Relaxed structures from a DFT study of PCl3 adsorbed on bare CoSi2(111), ending in a Si-Co-Si trilayer

They can include metastable forms and reference structures, such as a clean host or a free molecule. Learned potentials proposed many of the starting structures, and made any amorphous part.

A slab (3 Cl, 27 Co, 1 P and 54 Si atoms), relaxed in r2SCAN+rVV10 with the first 27 atoms held:
85
Lattice="11.2586 0 0 -5.6293 9.7502 0 0 0 29" pbc="T T F"
Si 0 0 5
Si 3.753 0 5
Si 7.506 0 5
Si -1.876 3.25 5
Si 1.876 3.25 5
Si 5.629 3.25 5
Si -3.753 6.5 5
Si 0 6.5 5
Si 3.753 6.5 5
Co 0 2.167 5.766
Co 3.753 2.167 5.766
Co 7.506 2.167 5.766
Co -1.876 5.417 5.766
Co 1.876 5.417 5.766
Co 5.629 5.417 5.766
Co -3.753 8.667 5.766
Co 0 8.667 5.766
Co 3.753 8.667 5.766
Si 1.876 1.083 6.532
Si 5.629 1.083 6.532
Si 9.382 1.083 6.532
Si 0 4.333 6.532
Si 3.753 4.333 6.532
Si 7.506 4.333 6.532
Si -1.876 7.583 6.532
Si 1.876 7.583 6.532
Si 5.629 7.583 6.532
Si -0.003 2.168 8.043
Si 3.765 2.168 8.043
Si 7.51 2.164 8.032
Si -1.872 5.405 8.043
Si 1.882 5.413 8.039
Si 5.634 5.405 8.043
Si -3.749 8.664 8.047
Si 0.012 8.668 8.043
Si 3.75 8.668 8.043
Co 1.881 1.083 8.845
Co 5.645 1.087 8.835
Co 9.376 1.087 8.834
Co 0.006 4.331 8.848
Co 3.757 4.331 8.848
Co 7.511 4.318 8.835
Co -1.869 7.579 8.847
Co 1.882 7.579 8.848
Co 5.631 7.579 8.845
Si 3.766 0.003 9.592
Si 11.255 0.002 9.59
Si -1.872 3.247 9.639
Si 5.635 3.247 9.64
Si 1.881 3.254 9.636
Si 0.012 6.493 9.635
Si 3.751 6.493 9.636
Si 7.51 6.487 9.592
Si 1.881 9.747 9.639
Si 1.886 1.1 11.145
Si 5.65 1.085 11.125
Si 9.38 1.085 11.124
Si 0.01 4.327 11.141
Si 3.763 4.327 11.141
Si 7.515 4.314 11.125
Si -1.847 7.566 11.147
Si 1.887 7.578 11.141
Si 5.62 7.566 11.145
Co 3.767 -0.001 11.873
Co 7.514 0.003 11.939
Co 1.885 3.246 11.94
Co 5.644 3.241 11.941
Co 9.383 3.241 11.939
Co -3.745 6.487 11.873
Co 0.01 6.494 11.938
Co 3.76 6.495 11.94
Co -5.628 9.749 11.871
Si -3.746 8.663 12.481
Si -0.003 2.164 12.562
Si 3.767 2.164 12.562
Si 7.511 2.163 12.611
Si -1.874 5.406 12.561
Si 1.882 5.413 12.6
Si 5.638 5.405 12.562
Si 0.01 8.669 12.562
Si 3.753 8.67 12.561
P -3.749 8.665 14.762
Cl 1.887 0.741 15.635
Cl -2.175 7.746 15.641
Cl 5.923 7.761 15.635

A slab (3 Cl, 27 Co, 1 P and 54 Si atoms), relaxed in r2SCAN+rVV10 with the first 27 atoms held:
85
Lattice="11.2586 0 0 -5.6293 9.7502 0 0 0 29" pbc="T T F"
Si 0 0 5
Si 3.753 0 5
Si 7.506 0 5
Si -1.876 3.25 5
Si 1.876 3.25 5
Si 5.629 3.25 5
Si -3.753 6.5 5
Si 0 6.5 5
Si 3.753 6.5 5
Co 0 2.167 5.766
Co 3.753 2.167 5.766
Co 7.506 2.167 5.766
Co -1.876 5.417 5.766
Co 1.876 5.417 5.766
Co 5.629 5.417 5.766
Co -3.753 8.667 5.766
Co 0 8.667 5.766
Co 3.753 8.667 5.766
Si 1.876 1.083 6.532
Si 5.629 1.083 6.532
Si 9.382 1.083 6.532
Si 0 4.333 6.532
Si 3.753 4.333 6.532
Si 7.506 4.333 6.532
Si -1.876 7.583 6.532
Si 1.876 7.583 6.532
Si 5.629 7.583 6.532
Si 3.769 2.159 8.041
Si 7.488 2.152 8.038
Si -1.866 5.439 8.049
Si 1.885 5.418 8.044
Si 5.63 5.413 8.026
Si -3.738 8.673 8.039
Si 0.003 8.677 8.031
Si 3.749 8.655 8.031
Si 0.03 2.157 8.051
Co 9.383 1.071 8.833
Co 3.768 4.327 8.831
Co 7.5 4.333 8.833
Co 1.875 7.588 8.828
Co 5.638 7.58 8.798
Co 1.914 1.066 8.908
Co 5.624 1.072 8.869
Co 0.008 4.332 8.892
Co -1.871 7.613 8.854
Si 9.367 3.24 9.482
Si -3.747 6.505 9.539
Si 3.765 6.501 9.549
Si 5.629 9.737 9.533
Si 5.643 3.236 9.635
Si 1.904 3.254 9.574
Si -0.003 6.522 9.648
Si 1.88 9.742 9.64
Si -1.838 9.745 9.727
Si 9.375 1.041 11.133
Si 5.663 1.088 11.146
Si 3.826 4.346 11.104
Si 7.522 4.354 11.127
Si -1.841 7.606 11.143
Si 1.891 7.556 11.078
Si 5.646 7.585 11.064
Si 1.996 1.077 11.232
Si 0.066 4.416 11.23
Co -1.828 3.243 11.71
Co 0.041 0.013 11.798
Co 1.935 3.288 11.844
Co -3.735 6.527 11.801
Co 3.798 6.512 11.823
Co 5.684 3.264 11.951
Co -0.044 6.587 11.979
Co 1.871 9.711 11.97
Co -1.771 9.719 12.127
Si 0.032 2.18 12.512
Si 7.557 2.154 12.475
Si 3.791 2.259 12.546
Si 5.646 5.449 12.509
Si -3.797 8.647 12.478
Si 3.801 8.657 12.48
Si -1.897 5.382 12.565
Si 1.966 5.459 12.598
Si 0.638 8.447 13.282
P 0.66 6.396 14.179
Cl -1.012 9.345 14.373
Cl -0.081 2.203 14.588
Cl -2.426 5.125 14.573

A slab (3 Cl, 27 Co, 1 P and 54 Si atoms), relaxed in rev-vdW-DF2 with the first 27 atoms held:
85
Lattice="11.3464 0 0 -5.6732 9.8263 0 0 0 29.2262" pbc="T T F"
Si 0 0 5.039
Si 3.782 0 5.039
Si 7.564 0 5.039
Si -1.891 3.275 5.039
Si 1.891 3.275 5.039
Si 5.673 3.275 5.039
Si -3.782 6.551 5.039
Si 0 6.551 5.039
Si 3.782 6.551 5.039
Co 0 2.184 5.811
Co 3.782 2.184 5.811
Co 7.565 2.184 5.811
Co -1.891 5.459 5.811
Co 1.891 5.459 5.811
Co 5.673 5.459 5.811
Co -3.782 8.735 5.811
Co 0 8.735 5.811
Co 3.782 8.735 5.811
Si 1.891 1.091 6.583
Si 5.673 1.091 6.583
Si 9.455 1.091 6.583
Si 0 4.367 6.583
Si 3.782 4.367 6.583
Si 7.564 4.367 6.583
Si -1.891 7.642 6.583
Si 1.891 7.642 6.583
Si 5.673 7.642 6.583
Si 0.003 2.21 8.114
Si 3.785 2.182 8.096
Si 7.567 2.182 8.096
Si -1.89 5.457 8.093
Si 1.895 5.457 8.093
Si 5.676 5.457 8.096
Si -3.756 8.72 8.113
Si 0.002 8.734 8.093
Si 3.761 8.719 8.113
Co 1.895 1.089 8.9
Co 5.676 1.089 8.901
Co 9.459 1.09 8.899
Co 3.785 4.366 8.902
Co 7.568 4.366 8.901
Co 5.677 7.641 8.9
Co 0.004 4.402 8.957
Co -1.856 7.622 8.957
Co 1.863 7.622 8.957
Si 7.567 -0.001 9.708
Si -1.889 3.273 9.708
Si 1.896 3.273 9.709
Si 5.677 3.273 9.703
Si -3.779 6.548 9.709
Si 3.787 6.548 9.709
Si -5.67 9.824 9.704
Si -1.887 9.825 9.709
Si 0.004 6.549 9.804
Si 1.899 1.089 11.212
Si 5.68 1.117 11.199
Si 9.461 1.089 11.211
Si 3.814 4.349 11.2
Si 7.546 4.349 11.199
Si 5.68 7.637 11.212
Si 0.006 4.405 11.287
Si -1.849 7.619 11.287
Si 1.862 7.619 11.287
Co -1.886 3.272 12.013
Co 1.896 3.272 12.014
Co 5.679 3.273 12.028
Co -3.778 6.549 12.014
Co 3.788 6.549 12.014
Co -5.668 9.823 12.016
Co -1.887 9.824 12.014
Co 1.897 9.824 12.013
Co 0.004 6.549 12.462
Si 0.002 2.167 12.695
Si 3.785 2.183 12.722
Si 7.568 2.182 12.721
Si -1.991 5.396 12.708
Si 1.997 5.398 12.709
Si 5.675 5.457 12.722
Si -3.794 8.741 12.696
Si 3.798 8.741 12.695
Si 0.005 8.853 12.708
P 0.002 6.551 14.567
Cl 0.002 4.739 15.586
Cl -1.567 7.457 15.585
Cl 1.571 7.457 15.585

A slab (3 Cl, 27 Co, 1 P and 54 Si atoms), relaxed in vdW-DF2 with the first 27 atoms held:
85
Lattice="11.6053 0 0 -5.8027 10.0505 0 0 0 29.8932" pbc="T T F"
Si 0 0 5.154
Si 3.869 0 5.154
Si 7.737 0 5.154
Si -1.934 3.35 5.154
Si 1.934 3.35 5.154
Si 5.802 3.35 5.154
Si -3.869 6.7 5.154
Si 0 6.7 5.154
Si 3.869 6.7 5.154
Co 0 2.234 5.944
Co 3.869 2.234 5.944
Co 7.737 2.234 5.944
Co -1.934 5.584 5.944
Co 1.934 5.584 5.944
Co 5.802 5.584 5.944
Co -3.869 8.934 5.944
Co 0 8.934 5.944
Co 3.869 8.934 5.944
Si 1.934 1.116 6.733
Si 5.802 1.116 6.733
Si 9.671 1.116 6.733
Si 0 4.466 6.733
Si 3.869 4.466 6.733
Si 7.737 4.466 6.733
Si -1.934 7.817 6.733
Si 1.934 7.817 6.733
Si 5.802 7.817 6.733
Si 3.871 2.23 8.276
Si 7.743 2.23 8.276
Si 0.005 2.262 8.295
Si -1.934 5.579 8.273
Si 1.943 5.578 8.273
Si 5.807 5.583 8.276
Si -3.837 8.915 8.295
Si 0.004 8.935 8.273
Si 3.846 8.915 8.295
Co 1.937 1.111 9.103
Co 5.808 1.115 9.106
Co 9.679 1.112 9.103
Co 3.875 4.463 9.107
Co 7.741 4.463 9.106
Co 5.808 7.817 9.103
Co 0.006 4.5 9.175
Co -1.897 7.795 9.175
Co 1.908 7.795 9.175
Si 3.871 0.003 9.938
Si 7.745 0.003 9.937
Si 1.944 3.34 9.938
Si 5.809 3.346 9.94
Si 9.672 3.341 9.937
Si 3.881 6.696 9.938
Si 7.735 6.696 9.938
Si -5.798 10.047 9.942
Si 0.006 6.696 10.018
Si 1.947 1.112 11.476
Si 5.814 1.143 11.461
Si 9.68 1.111 11.476
Si 3.908 4.443 11.462
Si 7.719 4.443 11.461
Si 5.813 7.808 11.476
Si 0.01 4.524 11.574
Si -1.869 7.779 11.575
Si 1.89 7.779 11.574
Co -1.925 3.347 12.287
Co 1.942 3.347 12.287
Co 5.812 3.344 12.309
Co -3.858 6.694 12.287
Co 3.874 6.694 12.287
Co -5.794 10.045 12.3
Co -1.924 10.043 12.287
Co 1.942 10.043 12.287
Co 0.007 6.696 12.872
Si 0.004 2.21 13.009
Si 3.87 2.23 13.036
Si 7.746 2.228 13.036
Si -2.042 5.513 13.021
Si 2.051 5.516 13.021
Si 5.806 5.583 13.036
Si -3.882 8.941 13.01
Si 3.891 8.942 13.009
Si 0.007 9.062 13.021
P 0.005 6.696 15.04
Cl 0.005 4.84 16.076
Cl -1.603 7.624 16.077
Cl 1.612 7.625 16.076

A slab (3 Cl, 27 Co, 1 P and 54 Si atoms), relaxed in rev-vdW-DF2 with the first 27 atoms held:
85
Lattice="11.3464 0 0 -5.6732 9.8263 0 0 0 29.2262" pbc="T T F"
Si 0 0 5.039
Si 3.782 0 5.039
Si 7.564 0 5.039
Si -1.891 3.275 5.039
Si 1.891 3.275 5.039
Si 5.673 3.275 5.039
Si -3.782 6.551 5.039
Si 0 6.551 5.039
Si 3.782 6.551 5.039
Co 0 2.184 5.811
Co 3.782 2.184 5.811
Co 7.565 2.184 5.811
Co -1.891 5.459 5.811
Co 1.891 5.459 5.811
Co 5.673 5.459 5.811
Co -3.782 8.735 5.811
Co 0 8.735 5.811
Co 3.782 8.735 5.811
Si 1.891 1.091 6.583
Si 5.673 1.091 6.583
Si 9.455 1.091 6.583
Si 0 4.367 6.583
Si 3.782 4.367 6.583
Si 7.564 4.367 6.583
Si -1.891 7.642 6.583
Si 1.891 7.642 6.583
Si 5.673 7.642 6.583
Si 7.562 2.194 8.01
Si 0.006 2.198 8.105
Si 3.77 2.191 8.092
Si -1.898 5.447 8.11
Si 5.685 5.448 8.105
Si 1.89 5.483 8.092
Si -3.777 8.732 8.081
Si -0.037 8.733 8.09
Si 3.824 8.744 8.102
Co 1.889 1.093 8.901
Co 0.033 4.392 8.936
Co 3.754 4.384 8.908
Co -1.897 7.63 8.921
Co 5.694 7.633 8.922
Co 5.707 1.14 8.957
Co 9.415 1.156 8.975
Co 7.565 4.255 9.001
Co 1.898 7.662 8.95
Si 1.891 9.788 9.459
Si 1.896 3.271 9.746
Si 5.585 3.334 9.715
Si -1.8 3.353 9.748
Si 3.801 6.545 9.705
Si -0.008 6.55 9.732
Si -5.659 9.822 9.698
Si -1.924 9.818 9.69
Si 7.57 6.507 9.752
Co 7.562 1.914 10.729
Si 1.882 1.086 11.215
Si 5.431 1.137 11.196
Si 9.671 1.196 11.245
Si 3.805 4.388 11.246
Si 1.905 7.599 11.219
Si 5.722 7.647 11.225
Si -1.915 7.659 11.208
Si -0.001 4.401 11.281
Si 7.556 4.403 11.303
Co 3.751 0.001 12.044
Co 11.313 -0.001 12.043
Co 3.764 6.623 12.018
Co 5.706 3.249 12.079
Co -1.899 3.31 12.074
Co 1.908 3.311 12.064
Co -3.772 6.544 12.094
Co 0.067 6.629 12.063
P 7.47 0.355 12.516
Si 0.124 2.183 12.732
Si 3.721 2.212 12.737
Si 1.929 5.455 12.725
Si 5.62 5.495 12.727
Si -1.816 5.592 12.704
Si -3.81 8.746 12.775
Si -0.125 8.727 12.81
Si 3.872 8.715 12.911
Si 6.756 2.244 13.773
Cl 8.724 2.955 14.363
Cl 3.532 8.789 14.99
Cl 6.012 1.632 15.62

A slab (3 Cl, 27 Co, 1 P and 54 Si atoms), relaxed in vdW-DF2 with the first 27 atoms held:
85
Lattice="11.6053 0 0 -5.8027 10.0505 0 0 0 29.8932" pbc="T T F"
Si 0 0 5.154
Si 3.869 0 5.154
Si 7.737 0 5.154
Si -1.934 3.35 5.154
Si 1.934 3.35 5.154
Si 5.802 3.35 5.154
Si -3.869 6.7 5.154
Si 0 6.7 5.154
Si 3.869 6.7 5.154
Co 0 2.234 5.944
Co 3.869 2.234 5.944
Co 7.737 2.234 5.944
Co -1.934 5.584 5.944
Co 1.934 5.584 5.944
Co 5.802 5.584 5.944
Co -3.869 8.934 5.944
Co 0 8.934 5.944
Co 3.869 8.934 5.944
Si 1.934 1.116 6.733
Si 5.802 1.116 6.733
Si 9.671 1.116 6.733
Si 0 4.466 6.733
Si 3.869 4.466 6.733
Si 7.737 4.466 6.733
Si -1.934 7.817 6.733
Si 1.934 7.817 6.733
Si 5.802 7.817 6.733
Si 7.735 2.28 8.234
Si 0.003 2.224 8.287
Si 3.854 2.222 8.278
Si -1.923 5.585 8.271
Si 1.943 5.562 8.264
Si 5.785 5.592 8.264
Si -3.866 8.916 8.263
Si -0.016 8.942 8.274
Si 3.888 8.947 8.284
Co 1.924 1.102 9.127
Co 0.021 4.458 9.142
Co 3.863 4.451 9.142
Co 7.727 4.517 9.097
Co -1.92 7.822 9.138
Co 1.944 7.778 9.136
Co 5.8 7.832 9.146
Co 5.848 1.186 9.178
Co 9.621 1.191 9.191
Si 1.936 9.944 9.712
Si -1.956 10.049 9.934
Si 11.603 0.001 9.967
Si 1.941 3.33 9.998
Si -1.926 3.425 9.951
Si 5.806 3.409 9.979
Si -3.865 6.699 9.989
Si -0.013 6.667 9.961
Si 3.903 6.669 9.965
Co 7.734 1.454 11.313
Si 7.712 4.376 11.444
Si 1.951 7.618 11.429
Si 1.924 1.048 11.511
Si 5.5 1.144 11.477
Si 9.945 1.193 11.542
Si 3.929 4.448 11.541
Si -0.013 4.466 11.539
Si -1.972 7.774 11.482
Si 5.874 7.761 11.506
Co 1.958 3.341 12.35
Co 9.649 3.383 12.305
Co 0.067 6.748 12.35
Co -1.953 9.982 12.348
Co 5.878 3.266 12.443
Co 7.745 6.561 12.367
Co 3.853 6.764 12.36
Co 5.763 9.965 12.38
Si -1.831 5.704 13.037
Si 0.138 2.173 13.066
Si 3.81 2.22 13.08
Si 1.97 5.543 13.061
Si 5.732 5.571 13.081
Si -3.873 8.842 13.103
Si -0.076 8.888 13.162
P 7.677 0.195 13.263
Si 3.945 8.882 13.475
Si 6.943 2.235 14.256
Cl 8.899 3.047 14.865
Cl 4.108 8.74 15.604
Cl 6.065 1.836 16.146

A slab (27 Co and 54 Si atoms), relaxed in r2SCAN+rVV10 with the first 27 atoms held:
81
Lattice="11.2586 0 0 -5.6293 9.7502 0 0 0 25" pbc="T T F"
Si 0 0 5
Si 3.753 0 5
Si 7.506 0 5
Si -1.876 3.25 5
Si 1.876 3.25 5
Si 5.629 3.25 5
Si -3.753 6.5 5
Si 0 6.5 5
Si 3.753 6.5 5
Co 0 2.167 5.766
Co 3.753 2.167 5.766
Co 7.506 2.167 5.766
Co -1.876 5.417 5.766
Co 1.876 5.417 5.766
Co 5.629 5.417 5.766
Co -3.753 8.667 5.766
Co 0 8.667 5.766
Co 3.753 8.667 5.766
Si 1.876 1.083 6.532
Si 5.629 1.083 6.532
Si 9.382 1.083 6.532
Si 0 4.333 6.532
Si 3.753 4.333 6.532
Si 7.506 4.333 6.532
Si -1.876 7.583 6.532
Si 1.876 7.583 6.532
Si 5.629 7.583 6.532
Si 0.008 2.154 8.043
Si 3.749 2.154 8.043
Si 7.507 2.166 7.956
Si -1.88 5.421 8.04
Si 1.876 5.446 8.028
Si 5.634 5.421 8.039
Si -3.752 8.663 8.024
Si -0.02 8.671 8.033
Si 3.773 8.67 8.033
Co 0.029 4.346 8.832
Co 3.724 4.346 8.831
Co -1.878 7.583 8.847
Co 5.633 7.583 8.847
Co 1.879 1.068 8.851
Co 5.68 1.107 8.892
Co 9.336 1.107 8.893
Co 7.506 4.267 8.887
Co 1.877 7.591 8.887
Si 1.878 9.693 9.516
Si 0.002 0.001 9.643
Si 3.756 0 9.642
Si 1.876 3.236 9.643
Si -1.793 3.297 9.596
Si 5.546 3.298 9.596
Si -0.006 6.489 9.648
Si 3.76 6.49 9.647
Si 7.507 6.496 9.634
Co 7.507 2.09 10.443
Si 1.88 1.041 11.149
Si -0.007 4.327 11.14
Si 3.762 4.325 11.139
Si -1.887 7.576 11.133
Si 5.644 7.576 11.133
Si 5.569 1.048 11.172
Si 9.446 1.049 11.172
Si 7.507 4.441 11.157
Si 1.877 7.636 11.196
Co 1.876 3.238 11.934
Co 5.67 3.202 11.892
Co 9.34 3.202 11.894
Co -3.751 6.532 11.945
Co 0.029 6.487 11.948
Co 3.724 6.487 11.946
Co 3.79 0.005 11.982
Co 11.226 0.004 11.981
Si 0.031 2.202 12.572
Si 3.721 2.203 12.572
Si -1.857 5.415 12.581
Si 1.876 5.369 12.575
Si 5.609 5.416 12.58
Si -0.089 8.568 12.607
Si 3.838 8.573 12.601
Si -3.753 8.7 12.64
Si 7.505 2.581 12.913
